Relaxed structures: amorphous Hf52Si27Sr11Zr10 oxide

A learned potential made each cell by melting and quenching, and DFT then relaxed it at 0 K.

A cell of the glass, with its volume free (Hf18O64Si9Sr4Zr3), relaxed in r2SCAN+rVV10:
98
Lattice="11.1213 0 0 0 11.1213 0 0 0 11.1213" pbc="T T T"
Si 10.417 7.015 0.112
O 6.65 7.271 0.174
O 9.704 5.556 0.279
O 1.91 2.951 0.441
O 0.827 6.581 0.558
O 1.945 9.303 0.695
Hf 3.667 4.073 0.831
Hf 0.511 4.403 0.845
O 9.79 7.961 1.27
O 4.651 2.381 1.472
O 3.951 6.207 1.567
O 7.556 5.069 1.798
O 3.577 11.031 1.839
O 10.486 3.47 2.086
O 2.111 4.695 2.142
Si 2.54 9.811 2.132
O 8.24 1.985 2.293
Si 4.214 1.244 2.564
Sr 6.253 7.047 2.562
Hf 8.686 3.875 3.038
O 3.048 8.496 2.987
Sr 10.737 1.091 3.057
Hf 9.942 7.313 3.137
O 1.363 10.325 3.149
O 5.529 0.734 3.363
Hf 2.845 6.189 3.384
O 0.872 7.018 3.43
O 3.059 1.919 3.495
Hf 7.341 1.311 3.898
O 9.534 5.545 3.867
O 8.117 8.003 3.907
O 8.718 10.983 4.168
O 7.001 3.33 4.261
O 4.779 6.523 4.304
O 10.516 8.822 4.346
Hf 1.382 8.746 4.499
O 9.516 2.682 4.684
O 2.71 4.676 4.742
Hf 2.631 2.624 5.25
Hf 8.75 9.319 5.228
O 0.895 1.274 5.346
O 2.533 7.251 5.351
O 4.468 9.47 5.696
O 4.451 3.067 5.884
O 7.135 1.4 6.001
O 0.745 3.915 6.036
Hf 4.532 7.491 5.964
O 3.207 0.677 6.235
Hf 6.315 3.392 6.23
Hf 10.588 2.381 6.319
O 7.586 5.088 6.295
Sr 9.862 5.57 6.312
O 0.942 9.399 6.373
Hf 2.067 5.459 6.588
O 7.504 9.798 6.703
Si 4.163 10.598 6.805
O 6.363 7.325 6.946
O 9.472 8.036 6.877
Zr 1.388 0.108 7.189
O 10.116 0.45 7.152
O 3.78 6.252 7.347
O 0.656 6.601 7.312
Si 6.728 0.913 7.499
Si 6.921 5.906 7.519
O 5.424 0.004 7.611
O 9.584 3.343 7.848
O 1.013 1.953 7.887
O 5.824 4.784 7.88
O 3.194 9.952 7.938
O 6.296 2.38 8.044
O 2.572 4.129 8.06
Zr 0.17 8.354 8.232
Zr 7.925 8.614 8.214
Si 9.427 0.238 8.625
O 7.8 0.479 8.622
O 7.786 6.351 8.824
O 0.814 10.252 8.923
Hf 4.192 4.98 9.04
O 9.461 9.778 8.968
O 6.319 8.973 9.352
Hf 1.998 2.686 9.515
Si 9.701 3.039 9.452
O 1.922 8.016 9.48
O 9.883 1.393 9.684
O 10.246 7.507 9.729
O 2.66 0.818 9.782
O 4.546 6.86 9.782
Hf 2.582 10.009 9.918
O 3.956 3.137 9.971
O 0.009 3.622 10.032
O 8.343 3.568 10.199
Si 5.531 8.028 10.366
Sr 6.21 2.168 10.497
O 2.69 5.27 10.517
O 5.671 4.618 10.832
Hf 7.55 5.366 10.949
O 4.27 8.88 11.015
Hf 2.786 7.211 11.111

A cell of the glass, with its volume free (Hf18O66Si9Sr4Zr4), relaxed in r2SCAN+rVV10:
101
Lattice="10.9138 0 0 0 10.9138 0 0 0 10.9138" pbc="T T T"
O 7.835 9.352 0.174
O 0.681 5.068 0.264
Hf 6.708 2.015 0.458
Hf 5.913 8.854 0.491
O 5.751 6.894 0.59
Zr 9.247 7.96 0.844
Si 10.822 10.845 1.003
O 9.295 4.308 1.061
O 3.393 5.635 1.116
Hf 3.62 3.476 1.22
Hf 3.228 10.398 1.322
O 10.151 1.295 1.475
O 1.604 2.99 1.452
O 10.171 9.543 1.626
O 1.326 0.034 1.883
O 7.215 0.711 1.912
O 2.482 8.233 1.91
O 3.888 1.451 1.962
O 7.784 7.266 2.139
O 5 9.567 2.137
O 6.571 3.137 2.17
Hf 10.77 5.119 2.223
Si 2.992 6.694 2.301
O 10.339 7.035 2.338
Sr 6.118 5.461 2.619
Hf 0.37 1.719 3.084
O 3.91 4.022 3.117
O 1.771 5.841 3.054
O 4.314 7.023 3.206
Zr 7.299 1.787 3.499
Si 3.789 1.3 3.634
O 0.431 3.659 3.647
O 9.238 5.079 3.635
O 3.306 10.628 3.618
O 9.303 2.229 3.742
Sr 0.606 9.018 3.753
Hf 8.673 7.035 3.915
O 8.606 9.091 3.942
Hf 4.332 8.873 3.971
O 2.463 2.107 4.176
O 5.223 1.532 4.348
Zr 2.37 4.288 4.423
O 0.137 0.469 4.589
O 7.041 6.291 4.842
O 10.448 7.222 5.02
O 5.975 9.234 5.02
O 7.742 0.348 5.137
Hf 9.652 3.689 5.104
O 2.713 8.517 5.084
Si 7.612 9.656 5.057
O 3.287 5.783 5.288
O 7.58 3.467 5.403
O 0.623 4.854 5.744
Si 10.679 6.144 6.181
O 7.941 8.783 6.392
Hf 10.478 0.331 6.503
Hf 7.065 5.15 6.514
O 9.195 5.397 6.455
O 0.498 9.549 6.533
Sr 6.254 1.601 6.659
O 10.134 2.5 6.706
Si 3.69 5.76 6.841
O 5.244 6.348 6.872
Hf 2.22 8.601 6.978
O 3.386 4.192 7.194
Zr 6.171 8.335 7.289
O 4.203 9.207 7.324
O 0.186 6.93 7.534
O 2.772 6.8 7.692
O 6.1 3.824 7.804
O 8.926 0.568 7.851
O 7.456 6.547 8.026
O 6.322 10.384 7.963
O 0.708 0.953 8.146
O 4.304 1.443 8.227
Hf 9.772 2.304 8.739
Hf 9.453 7.159 8.711
O 2.193 9.775 8.69
Hf 4.314 3.421 8.814
O 8.871 8.953 8.772
Hf 4.381 10.508 8.977
O 9.254 4.225 9.16
O 5.955 8.199 9.32
Hf 7.808 10.539 9.338
Si 1.411 0.125 9.382
O 4.455 5.391 9.422
Hf 6.2 6.109 9.761
O 8.217 1.62 10.013
O 0.233 2.534 10.108
O 2.623 3.66 10.147
Sr 2.224 6.726 10.113
O 10.624 7.506 10.278
O 0.132 10.634 10.324
O 5.939 0.12 10.407
O 2.65 0.568 10.378
O 8.394 6.337 10.409
O 7.029 4.257 10.602
Si 8.603 4.686 10.591
O 3.988 9.305 10.693
O 4.934 2.779 10.758
Si 1.167 3.559 10.857

A cell of the glass, with its volume free (Hf18O66Si10Sr4Zr3), relaxed in r2SCAN+rVV10:
101
Lattice="11.0732 0 0 0 11.0732 0 0 0 11.0732" pbc="T T T"
Zr 10.08 2.848 0.018
O 8.862 4.672 0.271
O 3.715 5.881 0.4
O 9.332 0.95 0.514
O 10.226 6.953 0.495
O 0.752 3.365 0.717
Sr 2.007 1.289 0.943
Hf 5.071 4.382 0.875
Hf 3.225 7.808 0.893
O 5.609 11.06 1.066
Hf 7.295 1.075 1.195
O 3.236 3.446 1.155
O 6.701 3.064 1.252
Hf 9.845 10.175 1.277
O 6.47 5.692 1.552
O 3.228 10.004 1.655
O 1.441 5.616 1.893
O 9.451 2.886 2.076
Hf 8.028 4.516 2.216
O 1.55 8.177 2.15
Hf 10.949 6.964 2.325
O 4.633 7.758 2.311
O 0.471 10.839 2.289
O 8.264 10.612 2.421
O 9.857 8.688 2.846
O 4.476 4.816 2.862
O 9.685 5.518 2.878
Zr 4.689 11.041 2.852
Hf 2.485 4.236 2.954
O 6.348 1.21 3.134
Hf 1.944 9.825 3.232
O 3.021 1.003 3.269
Zr 5.539 6.364 3.366
O 1.017 2.885 3.532
O 7.857 3.324 3.919
O 7.432 5.902 3.937
Hf 10.037 2.6 4.018
Si 7.201 1.9 4.34
O 3.99 9.821 4.255
Hf 8.738 9.731 4.361
O 2.316 5.726 4.488
O 8.6 1.054 4.58
O 0.015 6.866 4.567
O 3.415 3.439 4.677
Hf 9.223 5.972 4.934
O 2.088 8.405 5.008
Hf 2.109 1.959 5.079
O 10.078 4.098 5.195
O 6.879 9.968 5.154
O 1.549 10.817 5.217
Si 1.482 6.93 5.259
O 6.079 2.132 5.433
O 4.869 5.97 5.39
O 8.67 7.921 5.489
O 0.003 1.601 5.639
O 10.137 10.149 5.664
Si 0.194 0.059 6.154
Hf 3.133 4.784 6.226
Hf 3.314 9.939 6.151
O 3.433 0.939 6.264
O 5.101 8.38 6.342
O 1.845 3.347 6.601
Si 6.29 9.551 6.599
Si 5.276 6.782 6.735
O 1.702 6.371 6.798
O 9.247 5.708 6.931
Hf 5.164 1.683 7.081
O 5.217 10.646 7.189
O 6.709 6.477 7.323
O 4.602 3.75 7.399
Sr 10.817 3.726 7.624
Hf 8.574 7.503 7.614
O 0.66 0.099 7.689
O 7.268 9.085 7.744
O 7.039 1.788 7.826
O 4.099 6.34 7.775
O 2.575 9.099 7.751
O 9.957 8.7 8.379
Sr 7.277 4.462 8.531
O 8.973 0.088 8.687
Hf 2.747 7.482 8.787
Si 8.008 1.345 9.044
O 4.324 1.892 8.994
Si 4.138 3.495 9.001
Si 0.918 0.389 9.298
O 8.878 2.725 9.286
O 2.704 4.169 9.308
O 8.633 6.409 9.407
Si 9.613 9.851 9.441
O 0.313 1.846 9.674
O 2.38 0.181 9.874
O 5.301 4.139 9.934
O 10.91 4.939 9.912
Sr 4.741 10.665 9.917
O 11.048 10.349 10.132
O 3.892 8.384 10.152
O 7.01 0.971 10.26
O 1.696 6.936 10.375
Si 9.666 5.868 10.513
O 8.833 9.398 10.783
Hf 1.791 4.925 10.978

A cell of the glass, with its volume free (Hf18O65Si9Sr3Zr4), relaxed in r2SCAN+rVV10:
99
Lattice="10.9441 0 0 0 10.9441 0 0 0 10.9441" pbc="T T T"
O 0.487 2.995 0.099
O 6.414 6.473 0.486
O 7.589 0.577 0.725
O 10.172 0.896 0.903
O 3.083 2.861 0.909
O 9.078 6.608 0.855
Si 10.188 10.175 0.862
O 5.729 3.351 0.99
Hf 5.086 5.192 1.111
O 0.804 9.805 1.118
Si 10.455 5.833 1.234
O 3.004 5.571 1.266
O 2.818 8.565 1.471
Hf 4.905 9.059 1.605
O 9.905 4.45 1.924
Hf 10.635 2.588 2.082
O 9.35 9.649 2.13
O 0.437 6.768 2.161
O 1.455 1.309 2.339
O 3.97 10.725 2.312
Si 2.466 2.587 2.369
O 6.649 9.462 2.389
Hf 7.94 0.222 2.62
O 4.697 7.258 2.597
O 1.392 3.741 2.818
Hf 2.307 6.863 2.811
Sr 8.105 7.577 2.823
Zr 2.014 10.124 2.793
O 6.39 1.34 3.104
O 9.138 1.88 3.171
O 6.13 5.249 3.177
O 3.561 2.697 3.548
Si 5.141 6.317 3.897
Hf 4.683 0.975 3.965
O 2.211 8.544 3.983
O 3.65 5.68 4.137
Sr 7.487 3.397 4.257
O 2.661 0.369 4.464
O 1.297 6.004 4.5
O 9.959 7.588 4.618
O 8.23 10.295 4.647
O 0.22 10.656 4.635
Hf 2.33 4.137 4.916
O 5.04 10.191 4.911
O 5.835 7.225 5.035
Si 1.317 0.755 5.316
O 0.99 2.361 5.282
Si 10.879 6.403 5.327
O 5.661 2.068 5.408
O 10.072 5.003 5.454
Hf 9.795 9.395 5.533
Hf 6.653 10.047 5.975
O 3.846 3.764 6.104
Sr 3.097 8.918 6.316
O 7.921 8.54 6.619
O 1.596 4.552 6.749
O 0.364 7.167 6.739
O 1.693 0.165 6.755
O 7.097 5.342 6.842
O 8.515 3.155 6.907
Zr 10.598 3.597 6.927
Si 5.646 1.828 6.989
Hf 6.202 7.11 7.112
O 6.764 0.639 7.193
O 5.425 9.117 7.369
O 9.96 9.888 7.403
O 4.388 6.421 7.455
O 4.325 1.093 7.579
Si 7.431 4.033 7.74
O 5.962 3.203 7.826
Zr 3.528 4.645 7.85
O 0.534 2.13 8.164
Hf 2.379 1.032 8.447
O 10.351 4.757 8.408
O 3.122 9.899 8.545
Hf 0.403 6.499 8.698
Hf 8.747 8.983 8.692
O 7.081 7.497 8.912
Hf 5.072 10.427 9.013
O 2.942 2.964 9.119
O 2.152 5.542 9.068
O 9.531 7.235 9.233
O 7.693 4.46 9.284
O 8.72 1.493 9.413
O 7.205 10.141 9.419
O 1.32 8.079 9.583
O 6.067 1.314 9.721
O 1.138 0.185 9.819
Hf 10.635 1.561 9.887
Si 7.523 0.684 10.094
O 3.698 0.7 10.172
O 4.363 4.619 10.158
Hf 7.929 6.206 10.152
O 9.667 9.805 10.332
Zr 2.296 9.443 10.426
Hf 4.63 2.545 10.473
O 4.659 9.209 10.595
Hf 2.075 4.431 10.723
O 0.383 5.6 10.824

A cell of the glass, with its volume free (Hf18O66Si10Sr4Zr3), relaxed in r2SCAN+rVV10:
101
Lattice="10.9832 0 0 0 10.9832 0 0 0 10.9832" pbc="T T T"
O 9.034 4.351 0.19
Hf 9.791 6.321 0.326
O 8.746 0.801 0.362
Hf 2.078 4.932 0.527
Hf 1.172 9.127 0.469
O 5.416 10.901 0.8
Sr 6.517 4.382 0.882
O 10.898 2.177 1.032
O 3.103 9.286 1.007
Hf 3.795 7.369 1.054
O 3.771 2.048 1.322
O 7.996 6.619 1.296
O 7.793 9.172 1.512
O 4.074 5.356 1.581
O 1.794 6.994 1.623
O 5.68 7.709 1.602
Zr 7.56 0.112 1.827
Si 4.743 0.886 1.927
Hf 9.896 3.621 2.084
O 10.495 5.587 2.145
O 0.22 9.624 2.21
O 6.094 1.51 2.538
O 8.055 3.372 2.461
O 1.909 4.351 2.505
Sr 1.641 1.359 2.675
Hf 7.182 7.777 3.02
O 3.922 0.096 3.059
O 5.674 3.959 3.417
Hf 1.083 6.177 3.441
O 8.368 0.973 3.451
Hf 3.799 4.578 3.537
O 10.837 2.682 3.625
O 6.798 9.752 3.735
Si 0.037 9.348 3.8
O 8.446 6.605 4.025
O 2.979 6.366 4.113
O 5.634 7.166 4.118
Zr 7.019 2.715 4.159
O 0.51 7.875 4.219
O 3.112 2.741 4.345
O 9.548 9.587 4.388
O 1.098 10.456 4.488
Hf 5.088 10.413 4.627
O 8.733 4.024 4.927
O 3.308 8.98 4.92
O 0.485 5.016 5.14
O 6.318 0.864 5.178
Hf 8.242 10.852 5.195
Si 8.389 5.603 5.261
Zr 10.499 2.831 5.538
O 4.312 5.053 5.636
Hf 4.408 7.251 5.625
Si 2.266 10.03 5.56
O 3.262 0.421 5.698
Si 2.872 2.063 5.786
O 9.215 1.443 5.973
O 5.499 9.046 5.979
O 6.246 3.156 6.125
O 7.028 5.659 6.102
O 1.318 1.993 6.246
O 9.466 6.103 6.419
Si 4.956 3.954 6.636
Si 10.965 5.476 6.626
O 3.796 2.775 6.922
O 1.666 9.64 6.983
O 7.691 10.495 7.102
O 10.683 4.017 7.367
O 0.907 6.323 7.553
O 5.693 7.193 7.556
O 3.248 7.306 7.581
Hf 6.392 9.215 7.791
O 5.257 4.67 8.079
Hf 7.361 5.774 8.066
O 7.98 7.825 8.057
O 10.501 8.663 8.145
Sr 6.764 1.748 8.184
O 4.845 10.483 8.244
Hf 1.461 8.071 8.357
O 8.056 3.903 8.536
Sr 1.413 0.621 8.555
Hf 4.449 6.396 8.926
Si 9.382 7.809 8.871
O 9.412 6.111 9.104
Hf 9.891 3.938 9.313
O 10.295 1.954 9.478
O 2.322 9.432 9.616
O 6.583 9.624 9.829
O 6.442 6.177 9.904
O 3.344 0.939 10.03
Hf 4.36 10.101 10.11
O 5.473 2.617 10.291
O 2.989 6.329 10.345
O 4.743 8.025 10.252
O 2.869 3.508 10.386
O 0.438 7.619 10.392
O 8.956 8.122 10.42
O 0.352 4.888 10.532
Si 3.941 2.328 10.626
O 0.312 10.88 10.748
Si 10.267 1.143 10.919
Hf 6.91 7.995 10.953

A cell of the glass, with its volume free (Hf18O66Si9Sr4Zr4), relaxed in r2SCAN+rVV10:
101
Lattice="10.9726 0 0 0 10.9726 0 0 0 10.9726" pbc="T T T"
O 9.147 3.946 0.067
O 0.911 5.109 0.189
O 7.75 7.794 0.235
O 4.828 8.553 0.161
Hf 4.163 3 0.326
Hf 8.876 5.96 0.369
O 10.516 9.76 0.412
Si 0.724 10.824 0.711
O 4.782 1.139 0.944
O 10.449 7.203 0.909
O 0.203 1.379 0.967
Si 3.54 7.936 0.998
O 7.096 5.206 1.194
Hf 9.359 2.268 1.322
O 7.231 2.417 1.345
O 4.269 6.472 1.347
O 2.765 3.805 1.534
Si 1.304 4.552 1.648
Hf 9.169 8.747 1.606
O 8.684 0.043 1.686
Hf 6.609 0.365 2.066
O 1.462 10.686 2.173
O 0.341 3.435 2.316
O 2.807 8.393 2.341
O 4.995 3.561 2.438
O 8.534 6.88 2.534
O 1.744 5.677 2.74
O 8.931 3.859 2.816
Hf 3.839 5.151 2.923
O 7.59 9.35 2.936
Zr 6.898 4.053 2.953
O 5.088 10.377 2.962
Hf 1.036 1.578 3.17
O 9.853 1.534 3.317
O 10.277 9.027 3.271
O 5.838 5.817 3.517
Zr 6.988 7.497 3.712
Hf 1.558 9.229 3.728
O 7.35 1.036 3.815
Hf 9.003 10.696 3.928
O 2.874 1.615 4.052
Sr 10.448 6.623 4.066
O 0.452 10.94 4.439
Si 4.715 10.025 4.471
Hf 9.55 3.157 4.652
O 3.155 9.738 4.748
O 3.556 4.999 4.851
O 0.526 2.451 4.973
O 7.561 3.69 5.014
O 5.742 8.846 4.967
O 1.314 7.821 5.162
O 8.123 7.383 5.25
O 4.863 0.392 5.461
Si 3.556 1.413 5.494
O 10.233 4.772 5.582
O 8.186 10.303 5.743
O 4.371 2.754 6.02
Si 3.621 4.203 6.234
Hf 0.414 0.852 6.324
Sr 6.845 1.661 6.256
O 9.478 1.836 6.524
Hf 7.145 8.774 6.589
O 2.487 1.05 6.686
O 2.142 3.992 6.801
O 6.198 6.896 6.837
O 0.316 9.914 6.752
O 10.417 6.963 6.943
Sr 7.998 5.322 7.039
Hf 0.587 5.127 7.143
Hf 1.482 8.37 7.147
O 3.643 7.683 7.224
O 4.524 4.996 7.322
Si 4.788 6.573 7.526
O 5.94 9.516 7.99
O 8.495 8.388 8.085
O 2.61 9.733 8.187
O 7.793 3.212 8.313
Si 9.88 7.625 8.323
O 0.418 1.299 8.381
O 10.549 4.16 8.417
O 1.523 6.46 8.358
Hf 9.671 2.452 8.564
Hf 2.358 0.777 8.929
O 0.113 8.523 8.942
Zr 4.284 8.965 8.991
O 4.982 6.905 9.13
O 4.314 0.014 9.497
O 9.792 6.478 9.484
O 7.419 5.565 9.727
O 5.821 2.075 9.819
Sr 8.62 10.207 9.788
O 2.963 2.4 9.873
O 8.93 1.606 10.212
Hf 7.187 3.558 10.278
Hf 0.819 6.905 10.277
Si 5.42 0.652 10.472
O 1.778 10.784 10.507
O 5.272 4.467 10.597
O 2.484 7.858 10.731
Zr 5.96 6.527 10.881
O 6.624 10.695 10.957
